Relaxed structures from a DFT study of these cases:
- tetrakis(dimethylamido)zirconium adsorbed on bare Cu(111)
- the reaction Zr(NMe2)4 → Zr(NMe2)3* + NMe2* (Zr(NMe2)4 = tetrakis(dimethylamido)zirconium) on bare Cu(111)
- the reaction Zr(NMe2)4 → C8H23N4Zr* + H* (by C-H scission; Zr(NMe2)4 = tetrakis(dimethylamido)zirconium) on bare Cu(111)

They can include metastable forms and reference structures, such as a clean host or a free molecule. Learned potentials proposed many of the starting structures, and made any amorphous part.

A slab (C8Cu64H24N4Zr), relaxed in r2SCAN+rVV10 with the first 32 atoms held:
101
Lattice="10.07 0 0 -5.035 8.7209 0 0 0 27.5" pbc="T T F"
Cu 0 1.454 6
Cu 2.518 1.454 6
Cu 5.035 1.454 6
Cu 7.552 1.454 6
Cu -1.259 3.634 6
Cu 1.259 3.634 6
Cu 3.776 3.634 6
Cu 6.294 3.634 6
Cu -2.518 5.814 6
Cu 0 5.814 6
Cu 2.518 5.814 6
Cu 5.035 5.814 6
Cu -3.776 7.994 6
Cu -1.259 7.994 6
Cu 1.259 7.994 6
Cu 3.776 7.994 6
Cu 1.259 0.727 8.056
Cu 3.776 0.727 8.056
Cu 6.294 0.727 8.056
Cu 8.811 0.727 8.056
Cu 0 2.907 8.056
Cu 2.518 2.907 8.056
Cu 5.035 2.907 8.056
Cu 7.552 2.907 8.056
Cu -1.259 5.087 8.056
Cu 1.259 5.087 8.056
Cu 3.776 5.087 8.056
Cu 6.294 5.087 8.056
Cu -2.518 7.267 8.056
Cu 0 7.267 8.056
Cu 2.518 7.267 8.056
Cu 5.035 7.267 8.056
Cu 7.538 0.001 10.086
Cu 10.064 0 10.08
Cu 1.24 2.178 10.068
Cu 3.768 2.182 10.08
Cu 6.291 2.181 10.079
Cu 8.799 2.189 10.083
Cu -2.521 4.38 10.092
Cu -0.014 4.391 10.125
Cu 2.508 4.365 10.08
Cu 5.032 4.366 10.086
Cu -3.767 6.537 10.092
Cu 1.229 6.531 10.128
Cu 3.77 6.55 10.078
Cu -2.506 8.706 10.124
Cu -0.033 8.713 10.129
Cu -1.238 6.562 10.257
Cu -0.026 1.45 12.102
Cu 2.492 1.483 12.075
Cu 5.03 1.483 12.09
Cu 7.539 1.45 12.127
Cu -1.292 3.62 12.106
Cu 1.267 3.613 12.076
Cu 3.772 3.64 12.116
Cu 6.279 3.629 12.105
Cu 2.535 5.812 12.086
Cu 5.017 5.815 12.105
Cu -3.821 7.983 12.097
Cu 1.247 8.003 12.102
Cu 3.756 8.001 12.121
Cu -2.548 5.802 12.193
Cu 0.014 5.769 12.422
Cu -1.306 8.043 12.432
H 2.003 1.247 14.548
H 4.411 1.747 14.539
H -0.133 3.382 14.543
N 0.406 5.433 14.542
H 2.473 5.903 14.463
N -1.466 8.527 14.532
H 1.601 3.688 14.596
H 4.86 5.079 14.601
H 5.582 0.443 14.723
H 6.612 3.313 14.67
H -3.571 8.31 14.678
H 1.431 7.277 14.796
C 2.26 0.273 14.993
C 4.573 0.758 14.999
C 0.625 4.049 14.959
C 1.559 6.21 15
Zr -1.463 6.42 14.96
H 5.278 6.737 15.038
N 6.867 5.357 15.165
C 5.47 5.693 15.288
C 7.079 3.951 15.441
H -1.925 3.701 15.453
H 2.243 0.372 16.089
H 4.516 0.885 16.089
H 0.623 3.968 16.058
H 1.733 6.061 16.074
H 5.105 5.503 16.31
H 6.663 3.669 16.42
H 0.56 7.796 16.936
N -1.208 6.637 17.025
H -2.938 5.597 17.62
C -0.124 7.36 17.663
C -2.094 6.127 18.055
H 0.465 6.705 18.324
H -0.506 8.18 18.29
H -1.566 5.438 18.734
H -2.489 6.943 18.68

A slab (C8Cu64H24N4Zr), relaxed in r2SCAN+rVV10 with the first 32 atoms held:
101
Lattice="10.07 0 0 -5.035 8.7209 0 0 0 27.5" pbc="T T F"
Cu 0 1.454 6
Cu 2.518 1.454 6
Cu 5.035 1.454 6
Cu 7.552 1.454 6
Cu -1.259 3.634 6
Cu 1.259 3.634 6
Cu 3.776 3.634 6
Cu 6.294 3.634 6
Cu -2.518 5.814 6
Cu 0 5.814 6
Cu 2.518 5.814 6
Cu 5.035 5.814 6
Cu -3.776 7.994 6
Cu -1.259 7.994 6
Cu 1.259 7.994 6
Cu 3.776 7.994 6
Cu 1.259 0.727 8.056
Cu 3.776 0.727 8.056
Cu 6.294 0.727 8.056
Cu 8.811 0.727 8.056
Cu 0 2.907 8.056
Cu 2.518 2.907 8.056
Cu 5.035 2.907 8.056
Cu 7.552 2.907 8.056
Cu -1.259 5.087 8.056
Cu 1.259 5.087 8.056
Cu 3.776 5.087 8.056
Cu 6.294 5.087 8.056
Cu -2.518 7.267 8.056
Cu 0 7.267 8.056
Cu 2.518 7.267 8.056
Cu 5.035 7.267 8.056
Cu 5.027 0.008 10.085
Cu 7.548 0.007 10.087
Cu 1.251 2.21 10.111
Cu 3.769 2.183 10.08
Cu 6.286 2.186 10.094
Cu 8.804 2.183 10.077
Cu 0.014 4.348 10.139
Cu 2.49 4.349 10.142
Cu 5.026 4.367 10.086
Cu 7.543 4.368 10.084
Cu -1.267 6.542 10.086
Cu 1.251 6.545 10.087
Cu 3.77 6.544 10.09
Cu -3.784 6.576 10.138
Cu -5.021 8.711 10.121
Cu -2.546 8.713 10.119
Cu -0.025 1.462 12.092
Cu 2.523 1.464 12.092
Cu 5.028 1.458 12.124
Cu 7.541 1.458 12.125
Cu -1.299 3.628 12.103
Cu 3.794 3.625 12.115
Cu 6.283 3.638 12.133
Cu -2.52 5.806 12.104
Cu -0.006 5.835 12.105
Cu 2.505 5.836 12.106
Cu 5.019 5.805 12.104
Cu -1.243 8.003 12.1
Cu 1.251 8.006 12.131
Cu 3.745 8.007 12.112
Cu 1.245 3.611 12.405
Cu -3.782 8.027 12.401
N 1.234 3.755 14.443
N -3.767 7.885 14.441
H 5.093 6.133 14.541
H 4.411 0.805 14.569
H 8.144 2.148 14.574
H -0.864 4.043 14.577
H 3.338 3.96 14.623
H 0.084 5.535 14.649
H 2.452 5.5 14.555
H -2.604 6.111 14.638
H -1.667 7.61 14.572
H 4.2 7.668 14.627
Zr 1.246 1.459 14.705
C 2.418 4.462 14.935
C -2.594 7.171 14.947
C 5.124 7.167 14.93
C 0.066 4.474 14.953
H 7.612 0.841 15.634
C 4.303 1.198 15.585
C 8.253 1.736 15.582
H 4.938 2.096 15.651
N -0.438 1.407 15.868
N 2.923 1.512 15.882
H 2.408 4.523 16.034
H 5.139 7.095 16.028
H -2.567 7.198 16.049
H 0.039 4.443 16.055
H 4.708 0.45 16.284
H 7.855 2.474 16.296
C -0.314 0.824 17.191
C 2.799 2.073 17.214
H 4.017 8.711 17.318
H 0.692 0.426 17.361
H 1.792 2.461 17.395
H 3.499 2.909 17.354
H 3.018 1.327 17.993
H -0.525 1.558 17.983

A slab (C8Cu64H24N4Zr), relaxed in r2SCAN+rVV10 with the first 32 atoms held:
101
Lattice="10.07 0 0 -5.035 8.7209 0 0 0 27.5" pbc="T T F"
Cu 0 1.454 6
Cu 2.518 1.454 6
Cu 5.035 1.454 6
Cu 7.552 1.454 6
Cu -1.259 3.634 6
Cu 1.259 3.634 6
Cu 3.776 3.634 6
Cu 6.294 3.634 6
Cu -2.518 5.814 6
Cu 0 5.814 6
Cu 2.518 5.814 6
Cu 5.035 5.814 6
Cu -3.776 7.994 6
Cu -1.259 7.994 6
Cu 1.259 7.994 6
Cu 3.776 7.994 6
Cu 1.259 0.727 8.056
Cu 3.776 0.727 8.056
Cu 6.294 0.727 8.056
Cu 8.811 0.727 8.056
Cu 0 2.907 8.056
Cu 2.518 2.907 8.056
Cu 5.035 2.907 8.056
Cu 7.552 2.907 8.056
Cu -1.259 5.087 8.056
Cu 1.259 5.087 8.056
Cu 3.776 5.087 8.056
Cu 6.294 5.087 8.056
Cu -2.518 7.267 8.056
Cu 0 7.267 8.056
Cu 2.518 7.267 8.056
Cu 5.035 7.267 8.056
Cu 2.508 0 10.088
Cu 5.029 0.004 10.09
Cu 7.542 0.004 10.086
Cu 10.061 0.003 10.095
Cu 1.248 2.183 10.086
Cu 3.769 2.184 10.088
Cu 6.29 2.21 10.143
Cu 8.805 2.185 10.08
Cu -0.008 4.389 10.119
Cu 2.512 4.367 10.087
Cu 5.052 4.354 10.14
Cu 7.523 4.352 10.111
Cu -1.244 6.533 10.122
Cu 1.224 6.53 10.138
Cu 3.765 6.545 10.085
Cu 6.288 6.545 10.078
Cu 7.569 1.442 12.117
Cu -0.008 1.457 12.125
Cu 2.503 1.454 12.132
Cu 5.009 1.452 12.106
Cu -1.266 3.623 12.092
Cu 1.258 3.617 12.101
Cu 3.754 3.629 12.106
Cu -2.538 5.829 12.095
Cu 2.523 5.821 12.105
Cu 5.02 5.851 12.104
Cu -3.786 8.002 12.125
Cu -1.286 8.015 12.112
Cu 1.258 8.012 12.104
Cu 3.767 8.001 12.134
Cu 6.305 3.656 12.407
Cu -0.031 5.803 12.403
N 6.172 3.591 14.447
N 0.088 5.864 14.44
H 5.257 1.668 14.54
H 7.033 1.66 14.629
H 0.307 2.33 14.567
H 4.055 3.714 14.646
H 1.402 4.203 14.577
H 4.886 5.274 14.58
H -4.019 7.131 14.572
H -0.8 7.784 14.614
H 0.977 7.796 14.566
Zr -1.9 4.716 14.709
H 2.205 5.777 14.659
C 6.137 2.21 14.932
C 0.095 7.242 14.935
C 4.969 4.251 14.955
C 1.298 5.222 14.956
H -0.543 1.206 15.627
C -0.102 2.214 15.575
C -3.641 7.227 15.595
H -3.182 8.225 15.676
N -1.09 3.231 15.86
N -2.685 6.186 15.901
H 6.065 2.184 16.03
H 0.139 7.262 16.034
H 4.98 4.288 16.056
H 1.278 5.179 16.057
H 0.735 2.25 16.29
H 5.565 7.2 16.279
C -1.664 3.036 17.179
C -2.156 6.352 17.242
H 8.049 2.004 17.302
H 7.551 3.698 17.346
H -1.317 5.676 17.428
H -1.788 7.376 17.393
H -0.929 3.228 17.976
H -2.922 6.161 18.009

A slab (C8Cu64H24N4Zr), relaxed in r2SCAN+rVV10 with the first 32 atoms held:
101
Lattice="10.07 0 0 -5.035 8.7209 0 0 0 27.5" pbc="T T F"
Cu 0 1.454 6
Cu 2.518 1.454 6
Cu 5.035 1.454 6
Cu 7.552 1.454 6
Cu -1.259 3.634 6
Cu 1.259 3.634 6
Cu 3.776 3.634 6
Cu 6.294 3.634 6
Cu -2.518 5.814 6
Cu 0 5.814 6
Cu 2.518 5.814 6
Cu 5.035 5.814 6
Cu -3.776 7.994 6
Cu -1.259 7.994 6
Cu 1.259 7.994 6
Cu 3.776 7.994 6
Cu 1.259 0.727 8.056
Cu 3.776 0.727 8.056
Cu 6.294 0.727 8.056
Cu 8.811 0.727 8.056
Cu 0 2.907 8.056
Cu 2.518 2.907 8.056
Cu 5.035 2.907 8.056
Cu 7.552 2.907 8.056
Cu -1.259 5.087 8.056
Cu 1.259 5.087 8.056
Cu 3.776 5.087 8.056
Cu 6.294 5.087 8.056
Cu -2.518 7.267 8.056
Cu 0 7.267 8.056
Cu 2.518 7.267 8.056
Cu 5.035 7.267 8.056
Cu 5.027 0.004 10.079
Cu 7.538 0.017 10.082
Cu 1.253 2.187 10.085
Cu 3.76 2.175 10.081
Cu 6.28 2.212 10.145
Cu 8.804 2.182 10.087
Cu 5.039 4.335 10.077
Cu 7.52 4.349 10.127
Cu -0.01 4.366 10.087
Cu 2.51 4.395 10.129
Cu -1.253 6.544 10.08
Cu 1.278 6.537 10.147
Cu 3.737 6.55 10.074
Cu -3.764 6.567 10.072
Cu -5.02 8.711 10.127
Cu -2.545 8.706 10.144
Cu 5.026 5.82 11.946
Cu 2.494 1.446 12.121
Cu 5.01 1.444 12.113
Cu -0.013 1.469 12.113
Cu 7.54 1.475 12.124
Cu -1.257 3.635 12.117
Cu 1.242 3.63 12.11
Cu 3.756 3.613 12.087
Cu -2.497 5.825 12.081
Cu 0.004 5.816 12.121
Cu -1.252 7.995 12.117
Cu 1.242 8.019 12.121
Cu 3.744 8.023 12.084
Cu 6.255 3.703 12.402
Cu 2.579 5.829 12.402
Cu -3.828 7.929 12.387
N 6.094 3.914 14.519
N 2.819 5.844 14.533
H 9.623 0.429 14.599
H 5.805 1.817 14.641
Zr 5.011 5.828 14.638
N -3.943 7.697 14.597
H 4.321 2.758 14.711
H 2.323 3.792 14.723
H -2.009 4.68 14.699
H 0.941 4.882 14.678
H -2.076 6.699 14.651
H 2.939 7.951 14.74
H -1.966 8.451 14.682
H 1.172 1.078 14.799
H 1.31 7.308 14.823
C 5.368 2.747 15.034
H 7.926 2.951 14.968
C 0.518 0.238 15.074
C 7.423 3.913 15.141
C 1.968 4.771 15.055
C 2.352 7.107 15.114
C -2.552 7.597 15.054
H 5.411 2.702 16.13
H -2.467 7.578 16.148
H 0.382 0.254 16.163
H 7.348 4.083 16.226
H 1.925 4.792 16.152
H 2.418 7.083 16.212
H 3.857 4.068 16.713
N 5.011 5.846 16.734
H -3.983 7.565 17.313
C 4.306 4.772 17.412
C 5.553 6.725 17.745
H 3.498 5.165 18.049
H 4.981 4.2 18.067
H 6.251 6.189 18.408
H 4.755 7.131 18.387

A slab (C8Cu64H24N4Zr), relaxed in r2SCAN+rVV10 with the first 32 atoms held:
101
Lattice="10.07 0 0 -5.035 8.7209 0 0 0 27.5" pbc="T T F"
Cu 0 1.454 6
Cu 2.518 1.454 6
Cu 5.035 1.454 6
Cu 7.552 1.454 6
Cu -1.259 3.634 6
Cu 1.259 3.634 6
Cu 3.776 3.634 6
Cu 6.294 3.634 6
Cu -2.518 5.814 6
Cu 0 5.814 6
Cu 2.518 5.814 6
Cu 5.035 5.814 6
Cu -3.776 7.994 6
Cu -1.259 7.994 6
Cu 1.259 7.994 6
Cu 3.776 7.994 6
Cu 1.259 0.727 8.056
Cu 3.776 0.727 8.056
Cu 6.294 0.727 8.056
Cu 8.811 0.727 8.056
Cu 0 2.907 8.056
Cu 2.518 2.907 8.056
Cu 5.035 2.907 8.056
Cu 7.552 2.907 8.056
Cu -1.259 5.087 8.056
Cu 1.259 5.087 8.056
Cu 3.776 5.087 8.056
Cu 6.294 5.087 8.056
Cu -2.518 7.267 8.056
Cu 0 7.267 8.056
Cu 2.518 7.267 8.056
Cu 5.035 7.267 8.056
Cu 5.036 0.031 10.105
Cu 7.551 0.005 10.09
Cu 1.249 2.188 10.083
Cu 3.791 2.173 10.127
Cu 6.26 2.169 10.148
Cu 8.796 2.183 10.085
Cu -0.014 4.366 10.097
Cu 2.509 4.365 10.086
Cu 5.031 4.368 10.088
Cu 7.539 4.36 10.086
Cu -1.267 6.532 10.062
Cu 1.247 6.544 10.09
Cu 3.77 6.547 10.092
Cu -3.78 6.574 10.142
Cu -5.016 8.714 10.148
Cu -2.546 8.719 10.104
Cu -1.253 7.968 12.029
Cu -0.024 1.486 12.109
Cu 2.488 1.475 12.084
Cu 7.549 1.454 12.122
Cu -1.276 3.636 12.129
Cu 6.281 3.642 12.122
Cu 1.244 3.651 12.121
Cu 3.761 3.666 12.103
Cu -2.515 5.799 12.114
Cu -0.016 5.828 12.133
Cu 2.508 5.821 12.128
Cu 5.021 5.821 12.12
Cu 1.265 7.99 12.11
Cu 3.768 7.994 12.124
Cu 4.98 1.416 12.415
Cu -3.729 8.016 12.422
N 4.791 1.391 14.508
N -3.618 8.137 14.516
H 9.679 0.523 14.612
H 4.561 3.501 14.572
H 6.754 0.612 14.681
H 1.068 1.505 14.692
H 3.052 2.601 14.676
H -0.536 4.45 14.742
H 1.52 5.75 14.72
H 6.317 6.029 14.676
Zr -1.426 8.262 14.83
H 6.631 2.342 14.95
H 4.801 6.874 14.927
C 0.634 0.552 15.013
C 4.102 2.592 14.991
C 6.123 1.384 15.127
N -0.399 6.515 15.144
C 5.882 6.927 15.121
H -2.053 5.206 15.22
H 1.494 7.448 15.186
C -0.979 5.214 15.403
C 1.028 6.481 15.383
H 0.567 0.534 16.108
H 4.154 2.661 16.084
H 6.052 1.222 16.214
H 6.042 6.916 16.211
H -0.803 4.901 16.444
H 1.252 6.199 16.424
H 2.309 1.691 16.804
N -1.627 8.6 16.89
C 2.732 0.996 17.527
H -0.593 6.877 17.526
C -1.11 7.74 17.939
H 1.912 0.648 18.174
H 3.422 1.564 18.171
H -1.92 7.375 18.59
H -0.406 8.283 18.589

A slab (C8Cu64H24N4Zr), relaxed in r2SCAN+rVV10 with the first 32 atoms held:
101
Lattice="10.07 0 0 -5.035 8.7209 0 0 0 27.5" pbc="T T F"
Cu 0 1.454 6
Cu 2.518 1.454 6
Cu 5.035 1.454 6
Cu 7.552 1.454 6
Cu -1.259 3.634 6
Cu 1.259 3.634 6
Cu 3.776 3.634 6
Cu 6.294 3.634 6
Cu -2.518 5.814 6
Cu 0 5.814 6
Cu 2.518 5.814 6
Cu 5.035 5.814 6
Cu -3.776 7.994 6
Cu -1.259 7.994 6
Cu 1.259 7.994 6
Cu 3.776 7.994 6
Cu 1.259 0.727 8.056
Cu 3.776 0.727 8.056
Cu 6.294 0.727 8.056
Cu 8.811 0.727 8.056
Cu 0 2.907 8.056
Cu 2.518 2.907 8.056
Cu 5.035 2.907 8.056
Cu 7.552 2.907 8.056
Cu -1.259 5.087 8.056
Cu 1.259 5.087 8.056
Cu 3.776 5.087 8.056
Cu 6.294 5.087 8.056
Cu -2.518 7.267 8.056
Cu 0 7.267 8.056
Cu 2.518 7.267 8.056
Cu 5.035 7.267 8.056
Cu 7.54 0.009 10.09
Cu 10.065 0.002 10.09
Cu 1.251 2.184 10.085
Cu 3.766 2.181 10.083
Cu 6.282 2.212 10.145
Cu 8.801 2.186 10.092
Cu -0.013 4.366 10.089
Cu 2.508 4.391 10.125
Cu 5.042 4.35 10.104
Cu 7.517 4.352 10.141
Cu -1.259 6.541 10.086
Cu 1.277 6.53 10.149
Cu 3.742 6.54 10.104
Cu -3.772 6.551 10.062
Cu -2.524 8.719 10.098
Cu -0.004 8.719 10.083
Cu 5.048 5.849 12.028
Cu 2.498 1.448 12.12
Cu 5.01 1.429 12.104
Cu -0.012 1.46 12.129
Cu 7.547 1.462 12.123
Cu -1.267 3.636 12.12
Cu 1.233 3.621 12.105
Cu 3.756 3.616 12.084
Cu -2.516 5.836 12.112
Cu -0.01 5.814 12.123
Cu -3.793 7.991 12.137
Cu -1.264 7.993 12.129
Cu 1.249 8.005 12.121
Cu 3.77 8.022 12.108
Cu 6.238 3.678 12.416
Cu 2.572 5.803 12.412
H 5.609 1.6 14.526
N 6.045 3.682 14.505
N 2.701 5.704 14.506
H 0.797 4.784 14.647
H 4.199 2.639 14.676
H 2.155 3.661 14.695
H -2.001 4.281 14.695
H 2.792 7.814 14.664
H -2.149 7.862 14.713
H 0.974 0.634 14.78
Zr 4.89 5.548 14.828
H 1.187 7.143 14.876
C 5.251 2.541 14.973
H 7.788 2.567 14.95
C 1.822 4.651 15.024
C 7.368 3.566 15.13
H -2.342 6.165 15.129
C 2.25 6.97 15.098
N -4.133 7.282 15.143
H 9.458 0.026 15.252
C -2.706 7.167 15.364
C -4.578 8.628 15.428
H 5.312 2.442 16.063
H 1.784 4.675 16.12
H 7.305 3.727 16.218
H 2.383 6.967 16.191
H -2.441 7.391 16.41
H 0.668 0.181 16.474
H 3.485 3.454 16.8
N 4.668 5.213 16.887
C 3.944 4.126 17.523
H 5.766 6.896 17.526
C 5.214 6.055 17.937
H 4.607 3.525 18.164
H 3.143 4.512 18.173
H 5.892 5.485 18.592
H 4.415 6.453 18.582

A slab (C8Cu64H24N4Zr), relaxed in r2SCAN+rVV10 with the first 32 atoms held:
101
Lattice="10.07 0 0 -5.035 8.7209 0 0 0 27.5" pbc="T T F"
Cu 0 1.454 6
Cu 2.518 1.454 6
Cu 5.035 1.454 6
Cu 7.552 1.454 6
Cu -1.259 3.634 6
Cu 1.259 3.634 6
Cu 3.776 3.634 6
Cu 6.294 3.634 6
Cu -2.518 5.814 6
Cu 0 5.814 6
Cu 2.518 5.814 6
Cu 5.035 5.814 6
Cu -3.776 7.994 6
Cu -1.259 7.994 6
Cu 1.259 7.994 6
Cu 3.776 7.994 6
Cu 1.259 0.727 8.056
Cu 3.776 0.727 8.056
Cu 6.294 0.727 8.056
Cu 8.811 0.727 8.056
Cu 0 2.907 8.056
Cu 2.518 2.907 8.056
Cu 5.035 2.907 8.056
Cu 7.552 2.907 8.056
Cu -1.259 5.087 8.056
Cu 1.259 5.087 8.056
Cu 3.776 5.087 8.056
Cu 6.294 5.087 8.056
Cu -2.518 7.267 8.056
Cu 0 7.267 8.056
Cu 2.518 7.267 8.056
Cu 5.035 7.267 8.056
Cu 2.502 0.01 10.097
Cu 5.018 0.016 10.094
Cu 7.552 0.005 10.137
Cu 1.264 2.19 10.085
Cu 3.777 2.182 10.065
Cu 6.305 2.167 10.148
Cu 8.788 2.174 10.116
Cu 0.001 4.353 10.105
Cu 2.514 4.368 10.075
Cu 5.033 4.371 10.079
Cu 7.539 4.361 10.101
Cu -1.272 6.542 10.096
Cu 1.253 6.536 10.088
Cu 6.281 6.539 10.104
Cu 3.772 6.575 10.148
Cu 5.01 8.717 10.12
Cu 0.058 1.495 12.071
Cu 3.773 3.635 12.079
Cu 6.269 3.641 12.146
Cu -1.268 3.652 12.119
Cu -2.537 5.815 12.144
Cu -0.03 5.8 12.127
Cu 2.506 5.795 12.119
Cu -3.783 7.989 12.123
Cu -1.296 7.991 12.132
Cu 1.171 7.961 12.066
Cu 2.532 1.472 12.15
Cu 4.988 1.473 12.167
Cu 1.28 3.642 12.173
Cu 5.018 5.809 12.166
Cu 7.525 1.462 12.271
Cu 3.756 7.989 12.317
N 8.147 0.395 13.859
H -0.13 1.507 14.184
H 1.301 8.03 14.189
H 2.351 5.812 14.646
H 2.187 0.674 14.691
C 9.135 1.007 14.742
C 2.057 8.614 14.735
Zr 3.634 3.209 14.762
H 7.088 4.476 14.761
H 0.625 5.505 14.812
H 6.407 2.867 14.98
H 6.566 0.717 15.231
H 5.677 6.452 15.242
H -1.665 8.195 15.192
C 1.601 5.351 15.303
H 9.602 0.256 15.398
H 8.666 1.769 15.381
C 6.425 3.879 15.41
C 2.858 0.395 15.514
N 1.883 3.95 15.507
N 5.092 4.443 15.477
H 2.476 7.965 15.518
N 3.797 1.459 15.806
C 5.117 5.81 15.942
H -0.109 3.49 15.993
H 4.106 6.21 16.031
H 1.596 5.904 16.255
H 2.238 0.152 16.392
C 0.907 3.347 16.386
H 6.887 3.814 16.407
H 1.087 2.277 16.494
H 5.129 0.2 16.859
H 5.602 5.887 16.926
C 4.598 1.156 16.971
H 5.336 1.939 17.151
H 0.938 3.804 17.386
H 3.968 1.072 17.869

A slab (C8Cu64H24N4Zr), relaxed in r2SCAN+rVV10 with the first 32 atoms held:
101
Lattice="10.07 0 0 -5.035 8.7209 0 0 0 27.5" pbc="T T F"
Cu 0 1.454 6
Cu 2.518 1.454 6
Cu 5.035 1.454 6
Cu 7.552 1.454 6
Cu -1.259 3.634 6
Cu 1.259 3.634 6
Cu 3.776 3.634 6
Cu 6.294 3.634 6
Cu -2.518 5.814 6
Cu 0 5.814 6
Cu 2.518 5.814 6
Cu 5.035 5.814 6
Cu -3.776 7.994 6
Cu -1.259 7.994 6
Cu 1.259 7.994 6
Cu 3.776 7.994 6
Cu 1.259 0.727 8.056
Cu 3.776 0.727 8.056
Cu 6.294 0.727 8.056
Cu 8.811 0.727 8.056
Cu 0 2.907 8.056
Cu 2.518 2.907 8.056
Cu 5.035 2.907 8.056
Cu 7.552 2.907 8.056
Cu -1.259 5.087 8.056
Cu 1.259 5.087 8.056
Cu 3.776 5.087 8.056
Cu 6.294 5.087 8.056
Cu -2.518 7.267 8.056
Cu 0 7.267 8.056
Cu 2.518 7.267 8.056
Cu 5.035 7.267 8.056
Cu 2.518 0.008 10.094
Cu 10.065 0.006 10.084
Cu -1.259 2.182 10.083
Cu 1.258 2.179 10.097
Cu 3.76 2.197 10.114
Cu 6.285 2.183 10.085
Cu -2.522 4.372 10.093
Cu -0.004 4.379 10.101
Cu 2.507 4.365 10.082
Cu 5.025 4.362 10.086
Cu -1.263 6.543 10.083
Cu 3.766 6.544 10.091
Cu 6.271 6.532 10.11
Cu 0.01 8.708 10.126
Cu 2.485 8.711 10.137
Cu 1.263 6.561 10.183
Cu -0.006 1.456 12.133
Cu 5.024 1.469 12.091
Cu 7.56 1.483 12.099
Cu -1.269 3.633 12.107
Cu 1.232 3.625 12.11
Cu 6.301 3.637 12.109
Cu -2.528 5.831 12.133
Cu -3.798 7.987 12.107
Cu -1.272 7.982 12.124
Cu 3.786 8.014 12.1
Cu 2.5 1.459 12.18
Cu 3.769 3.638 12.173
Cu -0.029 5.821 12.181
Cu 2.513 5.793 12.169
Cu 5.027 5.811 12.186
Cu 1.255 8.016 12.429
H 3.778 5.067 13.13
H 3.732 1.804 14.463
H 7.683 1.251 14.616
H -3.975 7.617 14.617
N 1.481 8.206 14.554
C 2.793 1.327 14.722
H 5.947 1.521 14.694
H 0.124 3.49 14.663
H -2.235 4.067 14.701
H 2.402 6.316 14.785
H 3.517 7.666 14.766
H 1.94 1.97 14.932
Zr -0.469 7.385 14.878
N 2.762 0.055 14.997
C 6.743 0.848 15.027
H -2.732 5.692 15.123
C 2.524 7.349 15.118
H 1.331 4.653 15.219
N -0.645 5.377 15.165
C 0.306 4.313 15.376
C -2.002 4.913 15.369
C -3.546 8.229 15.427
H 0.774 0.301 15.665
H 6.81 0.873 16.124
H 2.508 7.386 16.219
H -3.395 7.597 16.305
H 0.225 3.903 16.395
H -2.169 4.595 16.41
H 4.529 1.145 16.771
N -0.452 7.76 16.947
C 4.471 0.361 17.526
H -0.375 5.767 17.604
C -0.478 6.773 18.006
H 3.513 0.488 18.06
H 5.27 0.549 18.258
H -1.418 6.819 18.581
H 0.337 6.939 18.727
